Relaxed structures: Fm-3m Pt(100) on I4/mcm Hf2Ge(112)

14 cells of Pt(100) on 2 of Hf2Ge(112), with [011] along [11-1]; the film is strained by −4.0% and −4.5% in the plane and +5.8% along its normal. The learned potential PET-MAD placed the film on the substrate, for up to three pairs of terminations. DFT then relaxed up to 6 Å on each side of the interface, with the rest of the substrate held and the rest of the film rigid, and the same atoms of each slab alone.

The interface (Ge24Hf48Pt84), relaxed in r2SCAN+rVV10:
156
Lattice="5.3415 0 0 0 18.599 0 0 0 38.4" pbc="T T F"
Ge 1.683 4.661 6.777
Ge 1.678 9.289 6.771
Ge 1.683 13.96 6.777
Ge 1.678 18.588 6.771
Hf 4.333 0.827 6.969
Hf 4.338 3.811 6.973
Hf 4.333 10.126 6.969
Hf 4.338 13.111 6.973
Hf 0.459 6.978 7.612
Hf 0.459 16.277 7.612
Hf 1.876 2.325 8.28
Hf 1.876 11.625 8.28
Ge 0.504 0.018 9.121
Ge 0.504 4.631 9.121
Hf 3.154 5.522 9.146
Hf 3.156 8.423 9.142
Ge 0.504 9.317 9.121
Ge 0.504 13.93 9.121
Hf 3.154 14.822 9.146
Hf 3.156 17.722 9.142
Hf 4.398 2.326 9.802
Hf 4.398 11.625 9.802
Hf 0.606 6.976 10.691
Hf 0.606 16.275 10.691
Ge 4.523 0.005 11.42
Hf 1.847 0.883 11.432
Hf 1.85 3.762 11.428
Ge 4.525 4.645 11.422
Ge 4.523 9.304 11.42
Hf 1.847 10.183 11.432
Hf 1.85 13.061 11.428
Ge 4.525 13.944 11.422
Hf 3.114 6.975 12.122
Hf 3.114 16.274 12.122
Hf 4.65 2.325 12.991
Hf 4.65 11.624 12.991
Ge 3.235 0 13.7
Ge 3.235 4.65 13.7
Hf 0.564 5.532 13.7
Hf 0.564 8.417 13.7
Ge 3.235 9.3 13.7
Ge 3.235 13.949 13.7
Hf 0.564 14.832 13.7
Hf 0.564 17.717 13.7
Hf 1.812 2.34 14.376
Hf 1.809 11.628 14.411
Hf 3.359 16.254 15.25
Hf 3.36 6.973 15.286
Hf 4.597 0.925 15.936
Hf 4.623 3.808 16.023
Ge 1.939 4.691 16.027
Ge 1.917 9.264 15.986
Hf 4.582 10.194 15.999
Hf 4.576 13.07 16.034
Ge 1.935 18.57 15.954
Ge 1.936 13.954 16.085
Hf 0.545 16.251 16.707
Hf 0.512 6.957 16.823
Hf 2.095 2.324 17.372
Hf 1.96 11.586 17.471
Ge 0.565 0.042 18.119
Hf 3.33 17.748 18.246
Hf 3.295 8.497 18.312
Ge 0.53 9.28 18.288
Ge 0.482 13.942 18.38
Ge 0.492 4.731 18.475
Hf 3.211 5.528 18.465
Hf 3.18 14.669 18.781
Hf 4.489 11.585 18.995
Hf 4.725 2.288 19.119
Hf 0.558 16.486 19.715
Pt 2.183 3.36 19.807
Pt 2.151 0.825 19.852
Hf 0.467 7.149 20.142
Pt 1.777 12.574 20.056
Pt 2.02 9.93 20.172
Pt 4.664 9.544 20.724
Pt 4.357 4.717 20.83
Pt 3.134 7.279 20.795
Pt 4.116 17.992 21.049
Pt 4.34 12.664 21.273
Pt 1.669 14.888 21.342
Pt 4.261 15.249 21.336
Pt 3.962 2.074 21.549
Pt 1.579 5.177 21.471
Pt 1.426 17.822 21.721
Pt 1.257 8.612 22.511
Pt 2.487 11.148 22.552
Pt 3.915 8.692 23.125
Pt 5.216 11.048 23.182
Pt 0.158 3.536 23.257
Pt 0.041 6.299 23.315
Pt 0.131 0.804 23.406
Pt 2.791 3.501 23.425
Pt 0.26 13.74 23.422
Pt 2.8 0.705 23.498
Pt 2.766 6.268 23.479
Pt 2.905 13.67 23.463
Pt 0.159 16.495 23.528
Pt 2.877 16.478 23.457
Pt 1.701 9.989 24.889
Pt 4.184 2.059 25.446
Pt 1.47 4.753 25.441
Pt 1.497 2.072 25.478
Pt 4.166 4.717 25.459
Pt 4.146 7.365 25.492
Pt 1.456 7.472 25.483
Pt 4.321 9.961 25.51
Pt 1.552 12.498 25.492
Pt 4.228 12.544 25.472
Pt 1.522 15.201 25.498
Pt 4.186 15.218 25.495
Pt 1.498 17.944 25.471
Pt 4.171 17.944 25.491
Pt 0.182 0.677 27.55
Pt 2.853 0.677 27.55
Pt 0.182 3.334 27.55
Pt 2.853 3.334 27.55
Pt 0.182 5.991 27.55
Pt 2.853 5.991 27.55
Pt 0.182 8.648 27.55
Pt 2.853 8.648 27.55
Pt 0.182 11.305 27.55
Pt 2.853 11.305 27.55
Pt 0.182 13.962 27.55
Pt 2.853 13.962 27.55
Pt 0.182 16.619 27.55
Pt 2.853 16.619 27.55
Pt 1.516 2.004 29.627
Pt 4.186 2.004 29.627
Pt 1.516 4.661 29.627
Pt 4.186 4.661 29.627
Pt 1.516 7.318 29.627
Pt 4.186 7.318 29.627
Pt 1.516 9.975 29.627
Pt 4.186 9.975 29.627
Pt 1.516 12.632 29.627
Pt 4.186 12.632 29.627
Pt 1.516 15.289 29.627
Pt 4.186 15.289 29.627
Pt 1.516 17.946 29.627
Pt 4.186 17.946 29.627
Pt 0.18 0.678 31.66
Pt 2.85 0.678 31.66
Pt 0.18 3.335 31.66
Pt 2.85 3.335 31.66
Pt 0.18 5.992 31.66
Pt 2.85 5.992 31.66
Pt 0.18 8.649 31.66
Pt 2.85 8.649 31.66
Pt 0.18 11.306 31.66
Pt 2.85 11.306 31.66
Pt 0.18 13.963 31.66
Pt 2.85 13.963 31.66
Pt 0.18 16.62 31.66
Pt 2.85 16.62 31.66

The strained slab of Fm-3m Pt(100) alone (Pt84), relaxed in r2SCAN+rVV10:
84
Lattice="5.3415 0 0 0 18.599 0 0 0 24" pbc="T T F"
Pt 1.516 1.997 6.832
Pt 4.187 1.997 6.832
Pt 1.516 4.654 6.832
Pt 4.187 4.654 6.832
Pt 1.516 7.311 6.832
Pt 4.187 7.311 6.832
Pt 1.516 9.968 6.832
Pt 4.187 9.968 6.832
Pt 1.516 12.625 6.832
Pt 4.187 12.625 6.832
Pt 1.516 15.282 6.832
Pt 4.187 15.282 6.832
Pt 1.516 17.939 6.832
Pt 4.187 17.939 6.832
Pt 0.181 0.669 8.871
Pt 2.852 0.669 8.871
Pt 0.181 3.326 8.871
Pt 2.852 3.326 8.871
Pt 0.181 5.983 8.871
Pt 2.852 5.983 8.871
Pt 0.181 8.64 8.871
Pt 2.852 8.64 8.871
Pt 0.181 11.297 8.871
Pt 2.852 11.297 8.871
Pt 0.181 13.954 8.871
Pt 2.852 13.954 8.871
Pt 0.181 16.611 8.871
Pt 2.852 16.611 8.871
Pt 1.517 1.997 10.945
Pt 4.188 1.997 10.945
Pt 1.517 4.654 10.945
Pt 4.188 4.654 10.945
Pt 1.517 7.311 10.945
Pt 4.188 7.311 10.945
Pt 1.517 9.968 10.945
Pt 4.188 9.968 10.945
Pt 1.517 12.625 10.945
Pt 4.188 12.625 10.945
Pt 1.517 15.282 10.945
Pt 4.188 15.282 10.945
Pt 1.517 17.939 10.945
Pt 4.188 17.939 10.945
Pt 0.181 0.667 13.032
Pt 2.852 0.667 13.032
Pt 0.181 3.324 13.032
Pt 2.852 3.324 13.032
Pt 0.181 5.981 13.032
Pt 2.852 5.981 13.032
Pt 0.181 8.638 13.032
Pt 2.852 8.638 13.032
Pt 0.181 11.295 13.032
Pt 2.852 11.295 13.032
Pt 0.181 13.952 13.032
Pt 2.852 13.952 13.032
Pt 0.181 16.609 13.032
Pt 2.852 16.609 13.032
Pt 1.515 1.994 15.109
Pt 4.186 1.994 15.109
Pt 1.515 4.651 15.109
Pt 4.186 4.651 15.109
Pt 1.515 7.308 15.109
Pt 4.186 7.308 15.109
Pt 1.515 9.965 15.109
Pt 4.186 9.965 15.109
Pt 1.515 12.622 15.109
Pt 4.186 12.622 15.109
Pt 1.515 15.279 15.109
Pt 4.186 15.279 15.109
Pt 1.515 17.936 15.109
Pt 4.186 17.936 15.109
Pt 0.179 0.668 17.142
Pt 2.85 0.668 17.142
Pt 0.179 3.325 17.142
Pt 2.85 3.325 17.142
Pt 0.179 5.982 17.142
Pt 2.85 5.982 17.142
Pt 0.179 8.639 17.142
Pt 2.85 8.639 17.142
Pt 0.179 11.296 17.142
Pt 2.85 11.296 17.142
Pt 0.179 13.953 17.142
Pt 2.85 13.953 17.142
Pt 0.179 16.61 17.142
Pt 2.85 16.61 17.142

The interface (Ge24Hf48Pt84), relaxed in r2SCAN+rVV10:
156
Lattice="5.3415 0 0 0 18.599 0 0 0 38.4" pbc="T T F"
Hf 3.029 6.974 6.811
Hf 3.029 16.273 6.811
Ge 1.741 0.001 7.141
Ge 1.739 4.645 7.147
Ge 1.741 9.3 7.141
Ge 1.739 13.944 7.147
Hf 4.384 0.745 7.381
Hf 4.385 3.894 7.382
Hf 4.384 10.045 7.381
Hf 4.385 13.194 7.382
Hf 0.289 6.976 8.123
Hf 0.289 16.275 8.123
Hf 1.881 2.324 8.684
Hf 1.881 11.624 8.684
Ge 0.514 0.02 9.595
Ge 0.513 4.629 9.595
Hf 3.159 5.528 9.582
Hf 3.16 8.42 9.58
Ge 0.514 9.32 9.595
Ge 0.513 13.928 9.595
Hf 3.159 14.828 9.582
Hf 3.16 17.719 9.58
Hf 4.403 2.325 10.229
Hf 4.403 11.625 10.229
Hf 0.593 6.976 11.202
Hf 0.593 16.275 11.202
Ge 4.529 0 11.867
Hf 1.858 0.882 11.867
Hf 1.858 3.767 11.867
Ge 4.529 4.65 11.867
Ge 4.529 9.3 11.867
Hf 1.858 10.182 11.867
Hf 1.858 13.067 11.867
Ge 4.529 13.949 11.867
Hf 3.114 6.975 12.577
Hf 3.114 16.274 12.577
Hf 4.65 2.325 13.446
Hf 4.65 11.624 13.446
Ge 3.235 0 14.156
Ge 3.235 4.65 14.156
Hf 0.564 5.532 14.156
Hf 0.564 8.417 14.156
Ge 3.235 9.3 14.156
Ge 3.235 13.949 14.156
Hf 0.564 14.832 14.156
Hf 0.564 17.717 14.156
Hf 1.824 11.62 14.838
Hf 1.821 2.324 14.875
Hf 3.331 6.973 15.707
Hf 3.318 16.28 15.704
Hf 4.59 0.869 16.447
Hf 4.622 3.785 16.403
Ge 1.934 0.034 16.495
Ge 1.946 4.64 16.45
Ge 1.962 9.253 16.461
Hf 4.615 10.158 16.477
Hf 4.611 13.092 16.486
Ge 1.941 13.969 16.486
Hf 0.492 16.295 17.04
Hf 0.514 6.942 17.094
Hf 1.99 11.617 17.851
Hf 2.107 2.361 18.073
Ge 0.421 0.138 18.802
Ge 0.401 4.448 18.784
Hf 3.272 5.53 18.752
Hf 3.339 8.471 18.89
Ge 0.66 9.298 18.851
Ge 0.511 13.895 18.942
Hf 3.232 17.814 18.898
Hf 3.251 14.679 18.981
Hf 4.474 11.473 19.348
Pt 0.922 16.3 19.562
Pt 0.368 6.968 19.693
Pt 2.046 12.4 20.369
Pt 2.082 4.013 20.527
Pt 1.734 1.347 20.575
Hf 4.3 2.124 20.833
Pt 2.184 9.749 20.938
Pt 4.74 4.824 21.056
Pt 2.698 6.771 21.11
Pt 4.841 9.376 21.139
Pt 4.984 18.034 21.172
Pt 4.833 14.868 21.306
Pt 2.406 17.599 21.435
Pt 2.219 14.859 21.483
Pt 4.871 12.227 21.661
Pt 2.464 2.997 22.95
Pt 5.164 3.033 23.06
Pt 1.037 8.123 23.07
Pt 3.714 0.613 23.235
Pt 1.077 5.457 23.167
Pt 1.045 0.572 23.311
Pt 3.703 8.15 23.257
Pt 3.483 10.791 23.326
Pt 3.719 5.476 23.39
Pt 0.88 10.791 23.392
Pt 0.923 16.382 23.372
Pt 3.653 16.359 23.408
Pt 0.915 13.607 23.484
Pt 3.548 13.614 23.466
Pt 5.053 6.953 25.337
Pt 2.35 1.691 25.41
Pt 5.012 1.7 25.424
Pt 2.268 4.296 25.418
Pt 2.349 6.939 25.356
Pt 2.232 9.562 25.389
Pt 4.904 9.568 25.432
Pt 2.253 12.236 25.445
Pt 4.915 12.247 25.435
Pt 2.294 17.653 25.425
Pt 4.965 17.669 25.409
Pt 4.957 4.32 25.49
Pt 2.262 14.964 25.462
Pt 4.935 14.987 25.473
Pt 0.942 0.335 27.513
Pt 3.613 0.335 27.513
Pt 0.942 2.992 27.513
Pt 3.613 2.992 27.513
Pt 0.942 5.649 27.513
Pt 3.613 5.649 27.513
Pt 0.942 8.306 27.513
Pt 3.613 8.306 27.513
Pt 0.942 10.963 27.513
Pt 3.613 10.963 27.513
Pt 0.942 13.62 27.513
Pt 3.613 13.62 27.513
Pt 0.942 16.277 27.513
Pt 3.613 16.277 27.513
Pt 2.276 1.662 29.59
Pt 4.947 1.662 29.59
Pt 2.276 4.319 29.59
Pt 4.947 4.319 29.59
Pt 2.276 6.976 29.59
Pt 4.947 6.976 29.59
Pt 2.276 9.633 29.59
Pt 4.947 9.633 29.59
Pt 2.276 12.29 29.59
Pt 4.947 12.29 29.59
Pt 2.276 14.947 29.59
Pt 4.947 14.947 29.59
Pt 2.276 17.604 29.59
Pt 4.947 17.604 29.59
Pt 0.94 0.336 31.623
Pt 3.611 0.336 31.623
Pt 0.94 2.993 31.623
Pt 3.611 2.993 31.623
Pt 0.94 5.65 31.623
Pt 3.611 5.65 31.623
Pt 0.94 8.307 31.623
Pt 3.611 8.307 31.623
Pt 0.94 10.964 31.623
Pt 3.611 10.964 31.623
Pt 0.94 13.621 31.623
Pt 3.611 13.621 31.623
Pt 0.94 16.278 31.623
Pt 3.611 16.278 31.623

The interface (Ge24Hf48Pt84), relaxed in r2SCAN+rVV10:
156
Lattice="5.3415 0 0 0 18.599 0 0 0 38.4" pbc="T T F"
Hf 1.75 2.329 6.625
Hf 1.75 11.629 6.625
Hf 3.15 6.972 7.501
Hf 3.15 16.272 7.501
Ge 1.734 4.705 7.789
Ge 1.735 9.243 7.781
Ge 1.734 14.005 7.789
Ge 1.735 18.543 7.781
Hf 4.386 0.867 8.073
Hf 4.386 3.781 8.068
Hf 4.386 10.166 8.073
Hf 4.386 13.081 8.068
Hf 0.353 6.977 8.83
Hf 0.353 16.277 8.83
Hf 1.9 2.326 9.527
Hf 1.9 11.625 9.527
Ge 0.494 0.019 10.305
Ge 0.493 4.631 10.302
Hf 3.148 5.529 10.268
Hf 3.15 8.419 10.265
Ge 0.494 9.319 10.305
Ge 0.493 13.931 10.302
Hf 3.148 14.829 10.268
Hf 3.15 17.719 10.265
Hf 4.401 2.326 11.007
Hf 4.401 11.626 11.007
Hf 0.594 6.975 11.909
Hf 0.594 16.275 11.909
Ge 4.529 0 12.579
Hf 1.858 0.882 12.579
Hf 1.858 3.767 12.579
Ge 4.529 4.65 12.579
Ge 4.529 9.3 12.579
Hf 1.858 10.182 12.579
Hf 1.858 13.067 12.579
Ge 4.529 13.949 12.579
Hf 3.114 6.975 13.289
Hf 3.114 16.274 13.289
Hf 4.65 2.325 14.157
Hf 4.65 11.624 14.157
Hf 0.561 17.735 14.844
Ge 3.202 18.583 14.847
Ge 3.235 4.656 14.883
Hf 0.559 5.526 14.896
Hf 0.556 8.418 14.907
Ge 3.212 9.285 14.883
Ge 3.207 13.989 14.855
Hf 0.551 14.86 14.876
Hf 1.839 2.317 15.533
Hf 1.847 11.647 15.585
Hf 3.303 6.956 16.514
Hf 3.351 16.327 16.49
Hf 4.59 0.854 17.004
Hf 4.648 3.77 17.142
Hf 4.601 10.152 17.119
Hf 4.59 13.167 17.065
Ge 1.858 0.06 17.195
Ge 1.93 4.564 17.158
Ge 1.927 9.343 17.238
Ge 1.903 14.01 17.185
Hf 0.491 6.97 17.961
Hf 0.491 16.411 18.149
Hf 2.266 2.314 18.85
Hf 2.089 11.686 18.897
Pt 4.766 11.723 19.304
Hf 3.169 5.251 19.417
Hf 3.203 17.99 19.444
Ge 5.023 1.713 19.472
Hf 3.124 8.319 19.518
Ge 0.438 14.031 19.521
Hf 3.195 14.884 19.469
Ge 0.376 9.367 19.619
Ge 0.444 4.779 19.698
Pt 1.697 16.543 21.047
Pt 1.621 0.779 21.16
Pt 4.359 3.419 21.229
Pt 1.67 6.475 21.179
Pt 4.459 16.535 21.214
Pt 3.173 11.358 21.318
Pt 1.732 3.476 21.353
Pt 4.382 6.357 21.4
Pt 4.296 0.649 21.545
Pt 1.815 13.638 21.451
Pt 4.452 13.806 21.619
Pt 4.393 9.039 21.736
Pt 1.712 9.14 21.659
Pt 0.366 4.872 23.446
Pt 0.45 15.454 23.448
Pt 0.384 2.198 23.525
Pt 3.044 2.206 23.491
Pt 3.037 4.86 23.452
Pt 3.095 15.492 23.476
Pt 0.308 18.095 23.518
Pt 2.928 18.108 23.506
Pt 0.395 7.53 23.607
Pt 3.036 7.493 23.59
Pt 0.421 12.799 23.726
Pt 3.07 12.823 23.698
Pt 0.37 10.243 23.762
Pt 3.031 10.196 23.787
Pt 1.699 0.895 25.642
Pt 4.365 0.898 25.624
Pt 1.728 3.543 25.598
Pt 4.396 3.543 25.623
Pt 1.708 6.159 25.628
Pt 4.381 6.16 25.627
Pt 1.669 16.85 25.585
Pt 4.342 16.855 25.626
Pt 1.712 8.811 25.736
Pt 4.384 8.811 25.725
Pt 1.74 14.234 25.686
Pt 4.408 14.234 25.679
Pt 1.718 11.535 25.752
Pt 4.385 11.537 25.752
Pt 0.378 2.223 27.756
Pt 3.049 2.223 27.756
Pt 0.378 4.88 27.756
Pt 3.049 4.88 27.756
Pt 0.378 7.537 27.756
Pt 3.049 7.537 27.756
Pt 0.378 10.194 27.756
Pt 3.049 10.194 27.756
Pt 0.378 12.851 27.756
Pt 3.049 12.851 27.756
Pt 0.378 15.508 27.756
Pt 3.049 15.508 27.756
Pt 0.378 18.165 27.756
Pt 3.049 18.165 27.756
Pt 1.712 0.893 29.832
Pt 4.382 0.893 29.832
Pt 1.712 3.55 29.832
Pt 4.382 3.55 29.832
Pt 1.712 6.207 29.832
Pt 4.382 6.207 29.832
Pt 1.712 8.864 29.832
Pt 4.382 8.864 29.832
Pt 1.712 11.521 29.832
Pt 4.382 11.521 29.832
Pt 1.712 14.178 29.832
Pt 4.382 14.178 29.832
Pt 1.712 16.835 29.832
Pt 4.382 16.835 29.832
Pt 0.376 2.223 31.865
Pt 3.046 2.223 31.865
Pt 0.376 4.88 31.865
Pt 3.046 4.88 31.865
Pt 0.376 7.537 31.865
Pt 3.046 7.537 31.865
Pt 0.376 10.194 31.865
Pt 3.046 10.194 31.865
Pt 0.376 12.851 31.865
Pt 3.046 12.851 31.865
Pt 0.376 15.508 31.865
Pt 3.046 15.508 31.865
Pt 0.376 18.165 31.865
Pt 3.046 18.165 31.865
